Relaxed crystal structures

AlB2 (P6/mmm), relaxed in r2SCAN:
{"group": "P6/mmm", "cell": {"a": 2.995, "c": 3.278}, "sites": [["Al", "1a", 0, 0, 0], ["B", "2d", "1/3", "2/3", 0.5]]}

YB2 (P6/mmm), relaxed in r2SCAN:
{"group": "P6/mmm", "cell": {"a": 3.3, "c": 3.862}, "sites": [["Y", "1a", 0, 0, 0], ["B", "2d", "1/3", "2/3", 0.5]]}

NbB2 (P6/mmm), relaxed in r2SCAN:
{"group": "P6/mmm", "cell": {"a": 3.103, "c": 3.318}, "sites": [["Nb", "1a", 0, 0, 0], ["B", "2d", "1/3", "2/3", 0.5]]}

WB2 (P63/mmc), relaxed in r2SCAN:
{"group": "P6_3/mmc", "cell": {"a": 2.926, "c": 7.727}, "sites": [["W", "2c", "1/3", "2/3", 0.25], ["B", "4f", "1/3", "2/3", 0.5404]]}

MoB2 (P63/mmc), relaxed in r2SCAN:
{"group": "P6_3/mmc", "cell": {"a": 2.926, "c": 7.733}, "sites": [["Mo", "2c", "1/3", "2/3", 0.25], ["B", "4f", "1/3", "2/3", 0.5403]]}

WB2 (Pmmn), relaxed in r2SCAN:
{"group": "Pmmn", "origin": 2, "cell": {"a": 4.65, "b": 2.921, "c": 4.215}, "sites": [["W", "2a", 0.25, 0.25, 0.1214], ["B", "4f", 0.0572, 0.25, 0.6155]]}

RuB2 (P63/mmc), relaxed in r2SCAN:
{"group": "P6_3/mmc", "cell": {"a": 2.916, "c": 7.251}, "sites": [["Ru", "2c", "1/3", "2/3", 0.25], ["B", "4f", "1/3", "2/3", 0.5525]]}

RuB2 (R-3m), relaxed in r2SCAN:
{"group": "R-3m", "cell": {"a": 2.897, "c": 11.048}, "sites": [["Ru", "3a", 0, 0, 0], ["B", "6c", 0, 0, 0.1973]]}
